Relaxed structures from a DFT study of a Si dangling bond (backed by two Ge and one O) near the interface of HfO2/SiO2 on Si0.75Ge0.25(001) strained to Si

They can include metastable forms and reference structures, such as a clean host or a free molecule. Learned potentials proposed many of the starting structures, and made any amorphous part.

A reaction's end (Ge22H5Hf33O130Si100, charge -1), relaxed in r2SCAN:
290
Lattice="10.8885 0 0 0 10.8885 0 1.0626 -0.3853 38.1647" pbc="T T T"
O 2.821 2.775 0.079
O 8.305 8.119 0.128
Si 4.034 3.859 0.236
Si 9.464 9.257 0.222
Si 1.606 1.713 0.347
Si 1.98 7.058 0.299
Si 7.157 7.003 0.425
Si 7.495 1.802 0.505
Si 9.128 3.573 0.502
Ge 2.896 10.862 1.436
Si 0.233 8.13 1.517
Ge 5.479 8.265 1.509
Si 8.496 0.042 1.648
Si 5.658 2.762 1.618
Si 3.068 5.516 1.644
Ge 8.276 5.398 1.736
Ge 0.064 2.745 1.759
Si 4.253 1.342 2.903
Si 1.54 9.543 2.934
Ge 6.968 9.583 2.926
Ge 1.548 4.211 2.988
Si 9.787 6.788 2.966
Si 6.9 4.088 3.135
Si 4.354 6.843 3.072
Si 9.757 1.292 3.173
Si 5.595 0.035 4.346
Ge 2.924 2.727 4.337
Si 2.905 8.201 4.343
Ge 8.373 8.166 4.33
Si 8.332 2.709 4.424
Si 0.191 5.505 4.428
Si 0.259 10.835 4.449
Si 5.63 5.484 4.496
Si 6.955 1.358 5.737
Si 1.56 6.858 5.738
Si 1.577 1.367 5.789
Si 4.245 4.106 5.765
Si 9.723 4.094 5.773
Si 7.027 6.83 5.813
Si 4.272 9.547 5.752
Si 9.727 9.521 5.753
Ge 8.342 0.001 7.123
Si 0.199 2.729 7.15
Ge 5.597 2.716 7.128
Ge 2.893 5.482 7.147
Si 2.955 0.042 7.153
Si 8.397 5.474 7.162
Ge 11.055 8.148 7.152
Si 5.643 8.195 7.155
Si 9.722 1.368 8.515
Si 1.532 4.105 8.538
Ge 6.985 4.117 8.527
Si 4.303 6.819 8.534
Ge 1.555 9.567 8.528
Si 4.281 1.37 8.576
Si 9.713 6.8 8.589
Si 6.996 9.535 8.553
Si 5.678 0.028 9.927
Si 11.024 0.001 9.901
Ge 8.345 2.7 9.94
Si 2.936 2.792 9.893
Si 11.084 5.447 9.942
Si 5.619 5.467 9.935
Ge 2.948 8.175 9.946
Si 8.349 8.183 9.936
Si 1.54 1.395 11.126
Si 9.69 4.112 11.279
Si 1.55 6.806 11.322
Si 6.973 6.827 11.282
Si 9.684 9.543 11.347
Si 4.359 9.56 11.283
Si 6.99 1.342 11.391
Si 4.297 4.113 11.351
Ge 2.943 0.105 12.505
Ge 11.045 2.658 12.544
Si 2.965 5.531 12.701
Ge 8.321 5.472 12.69
Ge 5.669 8.187 12.745
Si 11.084 8.179 12.679
Si 8.326 -0.025 12.795
Si 5.649 2.73 12.758
Ge 1.552 4.069 13.888
Si 1.633 9.593 13.878
Si 4.275 1.328 14.074
Si 9.757 1.317 14.067
Si 9.731 6.845 14.078
Si 6.972 4.098 14.162
Si 4.225 6.906 14.188
Ge 7.024 9.519 14.348
Si 2.631 2.498 15.234
Si 10.905 5.208 15.234
Si 0.535 0.175 15.303
Si 8.7 2.965 15.325
Si 3.247 8.766 15.354
Si 5.042 10.414 15.399
Si 5.83 5.754 15.451
Si 8.242 7.829 15.628
O 1.559 1.373 15.754
O 9.804 4.098 15.811
O 7.053 6.746 15.899
H 0.781 5.817 16.344
O 3.064 3.293 16.586
O 8.168 2.191 16.669
O 11.177 10.246 16.716
H 5.277 -0.043 16.809
O 2.465 8.648 16.831
O 5.112 5.402 16.878
O 8.89 8.065 17.13
Si 1.266 9.361 17.683
Si 2.593 3.372 18.128
O 6.474 3.546 18.068
Si 7.858 2.711 18.168
O 1.068 3.967 18.244
O 10.029 5.902 18.178
Si 5.312 4.65 18.283
Si 9.78 7.493 18.367
O 11.211 8.247 18.388
O 9.227 3.457 18.665
O 2.682 1.896 18.759
O 3.825 4.213 18.802
Si 10.502 4.481 18.817
O 1.951 10.26 18.846
O 7.453 1.493 19.13
O 5.943 5.576 19.457
Si 2.061 0.749 19.694
O 9.001 7.737 19.801
O 0.56 1.272 20.062
O 6.664 10.068 20.153
Si 7.529 0.544 20.422
O 10.729 4.722 20.391
O 9.123 0.251 20.616
O 2.922 0.561 21.044
Si 6.389 5.185 20.968
Si 10.387 1.027 21.229
O 7.833 4.525 21.238
Si 9.197 7.986 21.394
Hf 6 8.794 21.483
O 5.286 4.153 21.601
O 6.389 6.656 21.675
O 7.069 1.211 21.812
O 3.251 5.75 21.828
O 10.37 8.946 21.754
Hf 9.718 4.457 21.998
O 4.147 8.222 22.036
O 10.029 2.411 22.072
O 9.322 6.574 22.245
O 7.86 8.568 22.226
O 2.856 3.132 22.331
O 1.55 7.688 22.317
Si 3.89 4.358 22.357
O 11.041 0.273 22.508
Si 3.015 7.178 22.534
O 5.391 10.271 22.744
Hf 3.15 1.024 22.955
O 11.294 4.805 23.313
Hf 0.694 9.225 23.294
Hf 7.585 6.632 23.503
O 2.586 9.945 23.456
Hf 6.58 0.843 23.704
O 4.904 1.95 23.75
O 1.592 1.804 23.899
O 3.841 4.595 24.014
O 6.473 5.003 23.982
Hf 10.436 1.531 24.133
O 8.862 4.857 24.117
O 8.41 1.972 24.172
O 3.351 7.203 24.208
O 5.882 7.611 24.203
Hf 1.847 3.819 24.342
Hf 4.439 9.189 24.298
O 11.463 7.818 24.827
Hf 10.43 6.022 24.905
O 10.637 10.59 24.901
O 8.732 7.443 24.958
Hf 5.043 5.915 25.15
O 6.225 10.14 25.058
O 3.72 0.324 25.221
Hf 7.501 3.598 25.179
O 11.004 3.064 25.426
O 1.384 5.471 25.631
O 6.582 1.664 25.71
Hf 4.544 2.186 25.891
O 2.72 3 26.063
O 5.586 4.001 26.089
Hf 2.16 7.307 26.177
O 3.719 8.762 26.196
O 6.702 6.26 26.488
O 3.763 6.015 26.669
O 8.604 9.757 26.692
O 9.795 5.986 26.777
Hf 6.818 -0.259 26.929
O 1.46 0.762 27.01
Hf 8.301 7.574 26.959
O 1.284 9.108 27.033
Hf 10.523 10.408 26.959
O 7.997 3.749 27.067
Hf 3.022 10.46 27.078
O 9.924 1.441 27.193
Hf 0.944 2.702 27.334
O 4.696 0.873 27.514
O 6.49 8.807 27.727
Hf 6.514 4.906 28.064
O 1.954 6.895 28.23
O 9.975 7.934 28.19
O 7.269 1.123 28.354
O 10.391 3.905 28.363
Hf 8.878 2.486 28.542
O 2.246 3.784 28.481
O 4.911 3.658 28.616
Hf 3.386 5.462 28.66
O 8.028 6.161 28.713
Hf 9.962 5.843 28.93
O 5.23 6.382 29.014
O 2.787 9.701 29.034
O 10.624 10.324 29.034
Hf 0.84 8.5 29.146
Hf 5.6 1.864 29.378
O 0.927 1.861 29.494
O 7.306 3.461 29.567
Hf 5.764 8.325 29.571
O 5.414 10.485 29.828
O 3.725 1.498 30.051
O 11.091 6.923 30.272
O 9.286 1.872 30.43
Hf 2.356 2.965 30.37
O 2.908 5.109 30.538
O 7.4 8.202 30.512
Hf 10.904 0.484 30.746
Hf 3.608 10.353 30.698
O 9.545 4.667 30.895
O 0.926 9.359 31.043
O 4.429 8.482 31.087
O 5.853 2.483 31.399
Hf 7.937 3.231 31.566
O 1.93 0.873 31.753
O 1.058 3.688 31.81
Si 10.582 4.504 32.119
Si 7.737 8.381 32.086
O 3.511 3.379 32.22
O 7.058 4.902 32.228
O 9.202 7.829 32.333
Hf 11.198 7.871 32.325
O 9.89 0.083 32.434
O 2.411 7.222 32.444
O 7.481 9.927 32.466
Hf 2.532 5.197 32.629
Si 4.827 2.582 32.673
O 7.81 1.68 32.773
O 11.245 5.813 32.78
O 3.146 9.826 32.841
O 6.534 7.558 32.891
O 4.244 1.091 33.011
Si 8.417 0.226 33.084
Si 2.719 0.47 33.146
O 4.723 5.953 33.112
O 9.749 3.583 33.205
Si 6.376 5.921 33.248
Hf 4.075 7.974 33.198
O 5.432 3.295 34.005
O 11.181 8.717 34.107
H 5.472 9.613 34.288
O 1.902 0.775 34.463
O 2.425 5.152 34.582
O 8.262 0.045 34.701
O 7.175 5.812 34.661
Si 9.967 3.422 34.879
O 3.381 7.554 35
H 5.246 9.334 34.959
O 11.495 2.873 35.206
O 8.77 2.488 35.389
O 9.624 4.902 35.409
O 9.234 7.455 35.386
O 3.478 2.517 35.467
Si 5.105 2.773 35.54
Si 10.733 8.117 35.536
Si 1.942 1.948 35.6
Si 8.473 6.044 35.631
Si 2.4 6.39 35.626
Si 7.797 1.217 35.719
O 6.187 1.543 35.65
O 11.781 6.93 35.861
O 5.437 3.769 36.785
O 10.807 9.183 36.782
O 1.847 1.259 37.053
O 2.786 5.808 37.09
O 7.866 5.958 37.125
O 8.134 0.769 37.216
H 10.67 3.61 37.336
O 3.943 7.909 37.945
Si 5.172 9.064 37.997

A reaction's end (Ge22H5Hf33O130Si100, charge -1), relaxed in r2SCAN:
290
Lattice="10.8885 0 0 0 10.8885 0 1.0626 -0.3853 38.1647" pbc="T T T"
O 2.85 2.739 0.044
O 8.303 8.139 0.112
Si 4.028 3.868 0.227
Si 9.468 9.276 0.221
Si 1.568 1.766 0.33
Si 2.003 7.04 0.306
Si 4.049 9.378 0.301
Si 7.2 6.985 0.424
Si 7.537 1.852 0.476
Si 9.184 3.603 0.482
Ge 2.711 0.016 1.495
Si 0.244 8.128 1.508
H 5.438 0.13 1.603
Si 8.505 0.067 1.639
Si 5.715 2.844 1.566
Ge 8.314 5.396 1.748
Si 3.04 5.483 1.662
Ge 5.583 8.18 1.654
Ge 0.086 2.795 1.79
Si 4.575 1.057 2.574
Si 9.85 6.748 2.976
Si 1.487 9.519 2.993
Ge 7.07 9.563 2.981
Ge 1.628 4.144 3.075
Si 6.914 4.106 3.147
Si 4.337 6.785 3.112
Si 9.78 1.295 3.167
Ge 3.098 2.572 4.241
Si 5.659 -0.011 4.373
Si 8.347 2.707 4.422
Si 0.242 5.467 4.447
Ge 8.454 8.119 4.357
Si 2.915 8.194 4.366
Si 0.261 -0.029 4.496
Si 5.636 5.458 4.539
Si 6.971 1.362 5.75
Si 1.634 1.401 5.774
Si 4.215 4.059 5.753
Si 9.74 4.082 5.783
Si 1.574 6.85 5.763
Si 7.048 6.82 5.824
Si 4.292 9.544 5.768
Si 9.748 9.518 5.784
Ge 8.354 0.002 7.138
Ge 5.602 2.722 7.132
Si 2.964 0.045 7.154
Si 0.224 2.715 7.15
Ge 2.92 5.47 7.155
Si 8.412 5.462 7.172
Ge 11.078 8.148 7.176
Si 5.661 8.188 7.165
Si 9.746 1.364 8.522
Si 1.546 4.101 8.542
Ge 7 4.105 8.537
Si 4.322 6.809 8.543
Ge 1.585 9.565 8.543
Si 4.299 1.363 8.579
Si 9.729 6.793 8.597
Si 7.009 9.532 8.563
Si 5.691 0.023 9.936
Si 11.043 -0.005 9.91
Ge 8.362 2.688 9.948
Si 2.951 2.786 9.896
Si 11.1 5.44 9.948
Si 5.637 5.458 9.943
Si 8.364 8.178 9.942
Ge 2.972 8.168 9.957
Si 1.556 1.391 11.134
Si 9.704 4.105 11.283
Si 1.565 6.8 11.327
Si 6.987 6.822 11.288
Si 4.374 9.557 11.294
Si 7.004 1.337 11.4
Si 4.311 4.105 11.357
Si 9.699 9.538 11.354
Ge 2.957 0.1 12.515
Ge 11.058 2.653 12.549
Si 2.977 5.524 12.706
Ge 8.336 5.468 12.694
Si 11.098 8.173 12.685
Si 8.339 -0.031 12.803
Si 5.66 2.723 12.766
Ge 5.683 8.182 12.752
Ge 1.563 4.064 13.894
Si 1.644 9.589 13.886
Si 4.286 1.324 14.084
Si 9.768 1.314 14.073
Si 9.743 6.841 14.084
Si 6.985 4.096 14.164
Si 4.236 6.902 14.191
Ge 7.034 9.515 14.354
Si 2.639 2.492 15.239
Si 10.916 5.203 15.24
Si 0.545 0.171 15.308
Si 8.71 2.965 15.327
Si 3.256 8.76 15.361
Si 5.052 10.408 15.408
Si 5.841 5.751 15.451
Si 8.249 7.824 15.63
O 1.569 1.367 15.766
O 9.816 4.094 15.822
O 7.062 6.74 15.912
H 0.793 5.812 16.35
O 3.068 3.291 16.592
O 8.167 2.195 16.671
O 11.182 10.241 16.722
H 5.286 -0.053 16.819
O 2.472 8.642 16.84
O 5.115 5.395 16.875
O 8.896 8.069 17.133
Si 1.271 9.355 17.686
Si 2.593 3.371 18.131
O 6.47 3.543 18.084
Si 7.856 2.71 18.169
O 10.028 5.901 18.179
O 1.067 3.962 18.25
Si 5.308 4.649 18.282
Si 9.783 7.492 18.366
O 11.216 8.243 18.396
O 9.223 3.457 18.675
O 2.684 1.897 18.767
O 3.822 4.216 18.808
Si 10.501 4.479 18.816
O 1.952 10.255 18.853
O 7.454 1.489 19.127
O 5.937 5.581 19.456
Si 2.058 0.748 19.693
O 8.999 7.733 19.802
O 11.445 1.271 20.059
O 6.659 10.067 20.151
Si 7.525 0.542 20.419
O 10.726 4.726 20.391
O 9.118 0.248 20.619
O 2.916 0.561 21.048
Si 6.378 5.186 20.965
Si 10.382 1.028 21.225
O 7.822 4.53 21.244
Si 9.19 7.986 21.393
Hf 5.991 8.793 21.477
O 5.275 4.153 21.598
O 6.374 6.657 21.676
O 7.062 1.211 21.808
O 3.241 5.752 21.826
O 10.357 8.95 21.76
Hf 9.71 4.459 21.991
O 4.137 8.225 22.042
O 10.022 2.411 22.07
O 9.317 6.576 22.248
O 7.848 8.565 22.222
O 2.842 3.135 22.33
O 1.539 7.691 22.317
Si 3.879 4.36 22.352
O 11.039 0.276 22.506
Si 3.003 7.18 22.532
O 5.384 10.271 22.74
Hf 3.138 1.027 22.954
O 11.283 4.808 23.31
Hf 0.684 9.229 23.293
Hf 7.574 6.631 23.496
O 2.577 9.947 23.457
Hf 6.569 0.845 23.697
O 4.894 1.953 23.746
O 1.581 1.808 23.9
O 3.83 4.596 24.01
O 6.46 5.003 23.978
Hf 10.425 1.533 24.127
O 8.85 4.859 24.116
O 8.399 1.974 24.169
O 3.338 7.202 24.208
O 5.87 7.612 24.202
Hf 1.836 3.822 24.337
Hf 4.43 9.189 24.291
O 11.453 7.823 24.826
Hf 10.419 6.027 24.897
O 8.72 7.449 24.95
O 10.624 10.593 24.898
Hf 5.03 5.917 25.144
O 6.211 10.143 25.055
O 3.707 0.331 25.219
Hf 7.492 3.601 25.172
O 10.99 3.068 25.421
O 1.371 5.475 25.629
O 6.571 1.666 25.707
Hf 4.532 2.191 25.885
O 2.708 3.004 26.06
O 5.577 4.005 26.087
Hf 2.148 7.311 26.174
O 3.707 8.767 26.193
O 6.69 6.265 26.48
O 3.751 6.017 26.666
O 8.589 9.764 26.684
O 9.781 5.99 26.769
Hf 6.804 -0.251 26.923
Hf 8.287 7.581 26.947
O 1.444 0.766 27.004
O 1.272 9.113 27.03
Hf 10.509 10.41 26.955
O 7.987 3.753 27.062
Hf 3.008 10.466 27.07
O 9.912 1.444 27.191
Hf 0.929 2.706 27.322
O 4.684 0.878 27.511
O 6.48 8.81 27.718
Hf 6.5 4.909 28.051
O 1.941 6.9 28.231
O 9.963 7.943 28.177
O 7.257 1.128 28.351
O 10.38 3.908 28.355
Hf 8.868 2.49 28.539
O 2.231 3.785 28.475
O 4.896 3.66 28.606
Hf 3.371 5.463 28.655
O 8.012 6.17 28.703
Hf 9.944 5.847 28.914
O 5.216 6.38 29.005
O 2.76 9.72 29.031
O 10.609 10.328 29.033
Hf 0.823 8.505 29.143
Hf 5.589 1.875 29.368
O 0.914 1.86 29.495
O 7.29 3.467 29.558
Hf 5.749 8.321 29.553
O 5.404 10.483 29.822
O 3.716 1.502 30.045
O 11.061 6.927 30.266
O 9.273 1.881 30.427
Hf 2.344 2.963 30.358
O 2.897 5.103 30.536
O 7.366 8.191 30.525
Hf 10.888 0.484 30.746
Hf 3.601 10.36 30.687
O 9.523 4.672 30.875
O 4.388 8.466 31.046
O 0.898 9.354 31.047
O 5.831 2.511 31.39
Hf 7.915 3.244 31.558
O 1.931 0.849 31.75
O 1.033 3.683 31.796
Si 10.556 4.503 32.099
Si 7.695 8.391 32.097
O 3.479 3.369 32.227
O 7.056 4.929 32.226
Hf 11.149 7.866 32.316
O 9.863 0.088 32.428
O 2.376 7.205 32.415
O 9.157 7.827 32.351
O 7.45 9.94 32.459
Hf 2.495 5.176 32.622
Si 4.814 2.594 32.671
O 7.782 1.691 32.759
O 11.218 5.807 32.771
O 6.482 7.583 32.911
O 3.188 9.828 32.854
O 4.247 1.1 33.011
Si 8.388 0.238 33.076
Si 2.729 0.469 33.146
O 4.705 5.936 33.093
Hf 4.031 7.941 33.136
O 9.72 3.587 33.184
Si 6.355 5.93 33.251
O 5.424 3.309 33.998
O 11.168 8.723 34.092
O 1.9 0.775 34.456
O 2.42 5.176 34.573
O 8.236 0.063 34.693
O 7.161 5.832 34.661
Si 9.95 3.434 34.858
O 3.385 7.581 34.973
O 11.478 2.882 35.167
O 3.461 2.536 35.447
O 8.749 2.511 35.372
O 9.617 4.917 35.386
O 9.229 7.469 35.386
Si 5.088 2.794 35.537
Si 10.729 8.132 35.531
Si 1.926 1.965 35.578
Si 8.467 6.057 35.624
Si 2.407 6.418 35.613
Si 7.784 1.238 35.714
O 6.171 1.561 35.661
O 11.784 6.95 35.847
O 5.411 3.8 36.771
O 10.812 9.196 36.776
O 1.817 1.296 37.038
O 2.791 5.836 37.075
O 7.871 5.966 37.123
O 8.149 0.787 37.202
H 10.765 3.689 37.344
H 5.791 9.567 37.272
O 4.081 7.818 37.938

A reaction's end (Ge22H5Hf33O130Si100, charge -1), relaxed in r2SCAN:
290
Lattice="10.8885 0 0 0 10.8885 0 1.0626 -0.3853 38.1647" pbc="T T T"
H 5.589 10.808 0.028
O 2.828 2.753 0.075
O 8.269 8.14 0.122
Si 4.025 3.853 0.244
Si 9.445 9.26 0.229
Si 1.597 1.708 0.346
Si 1.902 6.995 0.313
Si 7.147 6.996 0.422
Si 7.534 1.847 0.508
Si 9.154 3.61 0.514
H 5.683 0.107 0.762
Ge 2.87 10.846 1.431
Si 0.191 8.108 1.534
Ge 5.445 8.233 1.498
Si 5.663 2.767 1.616
Si 8.483 0.049 1.653
Si 3.04 5.492 1.657
Ge 0.066 2.742 1.77
Ge 8.269 5.41 1.753
Si 4.237 1.338 2.892
Si 1.52 9.528 2.931
Ge 6.947 9.56 2.914
Ge 1.538 4.195 3.015
Si 9.764 6.787 3
Si 6.889 4.09 3.141
Si 4.332 6.828 3.073
Si 9.749 1.287 3.178
Si 5.581 0.025 4.334
Si 2.89 8.194 4.345
Ge 8.355 8.17 4.349
Ge 2.923 2.718 4.351
Si 8.323 2.707 4.426
Si 0.179 5.498 4.444
Si 5.618 5.482 4.501
Si 0.25 10.828 4.452
Si 6.943 1.349 5.731
Si 1.551 6.854 5.746
Si 1.57 1.358 5.794
Si 4.237 4.103 5.775
Si 9.71 4.087 5.783
Si 7.012 6.828 5.823
Si 4.261 9.542 5.751
Si 9.719 9.52 5.762
Ge 8.331 0.001 7.126
Ge 5.591 2.708 7.13
Si 2.947 0.035 7.158
Si 11.079 2.722 7.155
Ge 2.885 5.479 7.154
Si 8.384 5.47 7.168
Ge 11.046 8.144 7.159
Si 5.629 8.194 7.161
Si 9.712 1.364 8.52
Si 1.523 4.1 8.542
Ge 6.976 4.11 8.533
Si 4.293 6.816 8.542
Ge 1.548 9.561 8.534
Si 4.274 1.365 8.579
Si 9.704 6.796 8.593
Si 6.987 9.532 8.556
Si 5.671 0.024 9.932
Si 11.016 -0.003 9.905
Ge 8.338 2.696 9.946
Si 2.929 2.788 9.896
Si 11.076 5.443 9.946
Si 5.611 5.462 9.939
Si 8.34 8.18 9.939
Ge 2.94 8.171 9.953
Si 1.532 1.391 11.129
Si 9.683 4.108 11.284
Si 1.542 6.801 11.327
Si 6.965 6.823 11.284
Si 4.352 9.557 11.287
Si 6.983 1.339 11.396
Si 4.29 4.109 11.355
Si 9.676 9.539 11.35
Ge 2.937 0.102 12.509
Ge 11.039 2.655 12.547
Si 2.958 5.528 12.705
Ge 8.314 5.47 12.693
Ge 5.663 8.184 12.748
Si 11.077 8.176 12.683
Si 8.32 -0.028 12.799
Si 5.642 2.727 12.762
Ge 1.546 4.065 13.891
Si 1.626 9.59 13.882
Si 4.269 1.325 14.077
Si 9.752 1.313 14.071
Si 9.725 6.842 14.081
Si 6.967 4.095 14.165
Si 4.22 6.903 14.19
Ge 7.018 9.516 14.351
Si 2.626 2.495 15.236
Si 10.9 5.205 15.236
Si 0.53 0.173 15.307
Si 8.695 2.963 15.327
Si 3.242 8.763 15.356
Si 5.036 10.411 15.402
Si 5.825 5.752 15.452
Si 8.237 7.827 15.63
O 1.554 1.371 15.759
O 9.799 4.096 15.815
O 7.047 6.744 15.904
H 0.776 5.816 16.345
O 3.062 3.292 16.587
O 8.163 2.19 16.672
O 11.173 10.245 16.721
H 5.269 -0.047 16.812
O 2.461 8.646 16.835
O 5.106 5.399 16.879
O 8.886 8.064 17.132
Si 1.262 9.359 17.686
Si 2.591 3.37 18.129
O 6.471 3.547 18.073
Si 7.855 2.711 18.17
O 1.065 3.965 18.244
O 10.025 5.901 18.179
Si 5.308 4.649 18.285
Si 9.777 7.492 18.367
O 11.208 8.245 18.391
O 9.225 3.456 18.668
O 2.68 1.895 18.76
O 3.822 4.211 18.805
Si 10.5 4.48 18.817
O 1.948 10.257 18.85
O 7.45 1.494 19.133
O 5.94 5.578 19.457
Si 2.059 0.748 19.694
O 8.998 7.736 19.802
O 0.559 1.272 20.063
O 6.662 10.069 20.155
Si 7.527 0.545 20.424
O 10.729 4.722 20.39
O 9.122 0.251 20.617
O 2.921 0.561 21.046
Si 6.388 5.187 20.967
Si 10.385 1.028 21.23
O 7.833 4.528 21.238
Si 9.198 7.987 21.395
Hf 5.999 8.795 21.485
O 5.287 4.154 21.6
O 6.389 6.658 21.675
O 7.069 1.211 21.815
O 3.251 5.752 21.828
O 10.37 8.947 21.756
Hf 9.717 4.457 21.996
O 4.146 8.224 22.035
O 10.028 2.412 22.073
O 9.324 6.575 22.246
O 7.86 8.569 22.227
O 2.858 3.133 22.332
O 1.549 7.689 22.32
Si 3.891 4.36 22.356
O 11.039 0.273 22.509
Si 3.015 7.18 22.534
O 5.39 10.274 22.747
Hf 3.153 1.025 22.955
O 11.294 4.805 23.311
Hf 0.694 9.228 23.295
Hf 7.586 6.633 23.501
O 2.587 9.947 23.458
Hf 6.581 0.843 23.706
O 4.906 1.952 23.753
O 1.594 1.804 23.897
O 3.841 4.598 24.013
O 6.473 5.004 23.979
Hf 10.438 1.531 24.134
O 8.862 4.858 24.117
O 8.411 1.972 24.173
O 3.351 7.205 24.209
O 5.882 7.613 24.201
Hf 1.849 3.819 24.34
Hf 4.439 9.191 24.3
O 11.465 7.822 24.828
Hf 10.432 6.026 24.9
O 10.64 10.591 24.903
O 8.734 7.448 24.953
Hf 5.044 5.917 25.147
O 6.225 10.14 25.062
O 3.723 0.325 25.225
Hf 7.503 3.6 25.177
O 11.006 3.063 25.425
O 1.385 5.473 25.628
O 6.585 1.665 25.713
Hf 4.547 2.187 25.894
O 2.723 3.001 26.061
O 5.589 4.004 26.088
Hf 2.161 7.308 26.177
O 3.722 8.763 26.199
O 6.704 6.263 26.482
O 3.764 6.016 26.667
O 8.604 9.763 26.689
O 9.796 5.989 26.772
Hf 6.817 -0.256 26.932
O 1.463 0.762 27.009
Hf 8.302 7.58 26.953
O 1.289 9.11 27.036
Hf 10.525 10.406 26.962
O 8.002 3.752 27.064
Hf 3.025 10.46 27.081
O 9.93 1.441 27.197
Hf 0.948 2.703 27.33
O 4.702 0.871 27.517
O 6.499 8.806 27.73
Hf 6.517 4.908 28.057
O 1.955 6.896 28.233
O 9.98 7.943 28.18
O 7.275 1.125 28.358
O 10.399 3.907 28.356
Hf 8.885 2.489 28.542
O 2.253 3.785 28.477
O 4.916 3.654 28.61
Hf 3.388 5.465 28.657
O 8.03 6.169 28.705
Hf 9.964 5.847 28.919
O 5.234 6.379 29.008
O 2.784 9.711 29.04
O 10.63 10.326 29.039
Hf 0.843 8.503 29.149
Hf 5.608 1.87 29.38
O 0.942 1.859 29.497
O 7.31 3.466 29.563
Hf 5.768 8.319 29.57
O 5.422 10.478 29.832
O 3.737 1.496 30.053
O 11.081 6.929 30.269
O 9.301 1.884 30.427
Hf 2.371 2.963 30.361
O 2.923 5.104 30.537
O 7.386 8.186 30.538
Hf 10.914 0.485 30.749
Hf 3.619 10.35 30.702
O 9.545 4.678 30.87
O 4.413 8.464 31.069
O 0.927 9.353 31.052
O 5.852 2.508 31.398
Hf 7.938 3.246 31.562
O 1.953 0.845 31.759
O 1.059 3.688 31.789
Si 10.584 4.51 32.09
Si 7.718 8.386 32.11
O 3.504 3.37 32.23
O 7.07 4.925 32.224
Hf 11.175 7.871 32.327
O 9.887 0.083 32.424
O 2.402 7.211 32.434
O 9.182 7.826 32.357
O 7.474 9.935 32.475
Hf 2.524 5.181 32.624
Si 4.834 2.591 32.68
O 7.807 1.686 32.752
O 11.244 5.813 32.764
O 6.505 7.577 32.924
O 3.203 9.824 32.875
O 4.264 1.097 33.019
Si 8.415 0.236 33.078
O 4.723 5.934 33.103
Si 2.747 0.467 33.158
O 9.752 3.593 33.176
Hf 4.051 7.943 33.179
Si 6.374 5.925 33.256
O 5.441 3.3 34.012
O 11.183 8.724 34.105
O 1.912 0.779 34.462
O 2.414 5.15 34.573
O 8.28 0.079 34.696
O 7.184 5.814 34.661
Si 9.98 3.449 34.851
O 3.394 7.535 34.997
O 11.496 2.878 35.188
O 8.749 2.552 35.331
O 9.658 4.934 35.377
O 9.235 7.472 35.389
O 3.484 2.52 35.466
Si 10.736 8.129 35.539
Si 1.945 1.957 35.596
Si 5.111 2.781 35.551
Si 8.487 6.052 35.625
Si 2.399 6.38 35.628
Si 7.824 1.263 35.703
O 6.207 1.562 35.678
O 11.787 6.945 35.857
O 5.425 3.782 36.795
O 10.809 9.186 36.791
O 1.835 1.275 37.051
O 2.745 5.757 37.087
O 7.89 5.937 37.12
O 8.256 0.854 37.181
H 10.689 3.648 37.344
O 3.829 7.87 37.96
Si 5.075 8.989 37.991
